Relaxed structures: ZrAgZnC2

Films of ZrAgZnC2 with (100) faces were cut to different thicknesses. Each has the bulk's composition, and bare surfaces. The in-plane lattice was held at the bulk's, and all atoms relaxed.

The (100) surface of ZrAgZnC2 (I-4m2), 4.1 Å film, relaxed in PBE:
10
Lattice="4.0572 0 0 0 11.6317 0 0 0 15.0286" pbc="T T F"
Zr 0 9.505 5.728
C 2.029 9.951 6.326
C 0 7.617 6.518
Zn 2.029 7.821 6.814
Ag 2.029 0.001 7.507
Ag 0 5.816 7.522
Zn 0 2.005 8.214
C 2.029 1.801 8.511
C 0 4.135 8.703
Zr 2.029 3.69 9.3

The (100) surface of ZrAgZnC2 (I-4m2), 6.1 Å film, relaxed in PBE:
15
Lattice="4.0572 0 0 0 11.6317 0 0 0 17.0572" pbc="T T F"
C 2.029 9.432 6.271
Zr 0 8.678 6.46
Ag 2.029 11.45 6.826
Zn 0 1.898 7.179
C 2.029 1.772 7.668
Zr 2.029 3.767 8.529
C 0 4.45 8.529
Ag 0 6.448 8.529
C 0 8.591 8.529
Zn 2.029 9.153 8.529
C 2.029 1.772 9.389
Zn 0 1.898 9.878
Ag 2.029 11.45 10.232
Zr 0 8.678 10.598
C 2.029 9.432 10.787

The (100) surface of ZrAgZnC2 (I-4m2), 8.1 Å film, relaxed in PBE:
20
Lattice="4.0572 0 0 0 11.6317 0 0 0 19.0858" pbc="T T F"
C 2.029 9.069 6.494
Ag 2.029 11.185 6.664
Zr 0 8.262 6.771
Zn 0 1.535 7.087
C 2.029 1.601 7.251
Zr 2.029 3.564 8.306
C 0 4.455 8.521
Zn 2.029 9.33 8.648
C 0 8.559 8.813
Ag 0 6.415 9.378
Ag 2.029 0.599 9.707
C 2.029 2.743 10.273
Zn 0 3.514 10.438
C 2.029 10.271 10.565
Zr 0 9.38 10.779
C 0 7.417 11.835
Zn 2.029 7.351 11.999
Zr 2.029 2.446 12.315
Ag 0 5.369 12.422
C 0 3.253 12.592
